Relaxed surfaces of CsAgHg2Te2Se2Ba2F2 (Cm)

Miller indices refer to the conventional cell with roughly a = 6.3 Å, b = 35.4 Å, c = 6.3 Å, beta = 89.6°. A slab's termination, or an adsorbate's site, needn't be the most stable one. Unless it was free, the lattice is the bulk crystal's, which may come from another functional.

A (010) slab (2 Ag, 4 Ba, 2 Cs, 4 F, 4 Hg, 4 Se and 4 Te atoms), relaxed in r2SCAN with the first 10 atoms held:
24
Lattice="6.3369 0 0 -0.0635 6.4187 0 0 0 31.447" pbc="T T F"
Se 1.628 1.813 14.161
Se 4.813 5.128 14.151
Ba 4.807 1.87 15.478
Ba 1.649 5.078 15.513
F 0.099 0.285 16.885
F 0.048 3.48 16.925
F 3.216 3.48 16.943
F 3.267 0.285 16.982
Ba 1.639 1.87 18.389
Ba 4.818 5.078 18.354
Cs 1.611 1.654 8.434
Cs 4.653 4.866 8.467
Te 4.824 1.69 10.47
Te 1.434 4.906 10.517
Hg 2.547 2.6 11.916
Hg 3.658 5.761 11.992
Ag 0.273 0.303 12.381
Se 4.81 1.829 19.612
Se 1.622 5.124 19.661
Ag 3.472 0.252 21.31
Hg 5.91 2.814 21.765
Hg 0.624 5.975 21.987
Te 1.864 1.895 23.015
Te 4.661 4.939 23.078

A (021) slab (4 Ag, 8 Ba, 4 Cs, 8 F, 8 Hg, 8 Se and 8 Te atoms), relaxed in r2SCAN with the first 17 atoms held:
48
Lattice="6.3369 0 0 3.105 18.6279 0 0 0 28.1716" pbc="T T F"
F 6.499 6.049 12.182
F 3.331 6.141 12.216
Se 4.94 2.939 12.719
Te 8.118 12.537 12.998
Ba 1.776 4.2 13.236
Ag 3.55 10.333 13.785
Cs 4.939 14.764 13.956
Ba 4.945 6.868 14.216
Hg 2.778 0.058 14.276
Se 1.772 8.164 14.637
Hg 7.049 10.493 14.739
Te 8.118 17.081 14.666
F 3.343 4.992 15.228
F 6.512 4.976 15.222
Se 1.755 1.807 15.835
Te 4.806 11.398 16.08
Ba 4.934 3.063 16.236
Se 1.693 9.944 8.031
Te 5.074 0.624 8.486
Ba 4.83 9.026 8.491
Hg 6.985 12.059 8.621
Hg 3.016 2.222 8.777
F 3.412 7.169 9.319
F 6.25 7.179 9.372
Te 5.105 13.631 9.602
Se 1.584 3.994 9.716
Ba 4.842 5.239 10.271
Ag 0.421 1.727 10.616
Cs 8.144 15.874 10.561
Ba 1.694 7.919 11.096
Hg 4.116 0.903 11.404
Hg 5.845 11.735 11.609
Se 4.883 9.333 11.725
Te 4.881 18.126 11.67
Ag 3.529 18.113 16.645
Cs 8.049 13.754 16.726
Ag 3.112 9.25 16.945
Ba 1.723 5.711 17.193
Se 4.799 7.122 17.583
Hg 7.031 17.458 17.593
Te 4.855 15.898 17.846
F 6.71 3.769 18.104
F 3.229 3.872 18.119
Hg 6.246 9.023 18.19
Se 5.068 0.783 18.738
Ba 1.885 1.932 18.942
Te 1.819 10.539 19.169
Cs 4.928 12.505 19.762

A (110) slab (4 Ag, 8 Ba, 4 Cs, 8 F, 8 Hg, 8 Se and 8 Te atoms), relaxed in r2SCAN with the first 19 atoms held:
48
Lattice="6.419 0 0 0.0313 17.7718 0 0 0 29.0992" pbc="T T F"
Se 1.339 6.732 12.35
Te 4.712 3.255 13.019
Hg 0.652 14.772 13.043
Cs 1.548 0.849 13.312
F 3.002 9.739 13.385
F 6.197 9.703 13.411
Te 4.743 16.265 13.882
Ag 6.228 5.338 14.425
Se 1.37 12.774 14.475
Ba 4.628 11.46 14.674
Ba 1.421 8.638 15.228
Se 4.685 7.299 15.417
Ag 6.259 14.808 15.929
Te 1.608 3.796 15.963
F 3.033 10.321 16.499
F 6.228 10.364 16.511
Cs 4.875 1.437 16.557
Hg 3.834 5.338 16.82
Te 1.64 16.791 16.828
Ag 6.075 4.323 8.928
Se 4.441 6.203 9.025
Ba 1.3 7.499 9.302
Te 1.571 2.654 9.602
Cs 4.828 0.231 10.255
F 6.292 9.205 10.345
F 2.787 9.118 10.385
Ag 6.112 13.858 10.375
Te 1.591 15.682 10.44
Hg 3.643 4.409 10.782
Se 4.445 12.174 11.129
Ba 1.353 10.857 11.679
Hg 0.646 4.289 11.831
Ba 4.574 8.123 12.074
Hg 3.661 14.387 12.224
Se 4.686 13.352 17.412
Ba 1.488 11.836 18
Hg 0.561 5.606 18.178
Hg 3.832 15.673 18.179
Ba 4.727 9.134 18.343
Se 1.564 7.877 18.43
Te 4.794 4.308 19.202
Hg 0.68 15.878 19.443
F 3.333 10.94 19.558
F 6.11 10.916 19.587
Cs 1.614 1.973 19.668
Te 4.83 17.326 20.133
Ba 4.75 12.774 20.567
Se 1.547 13.837 20.649
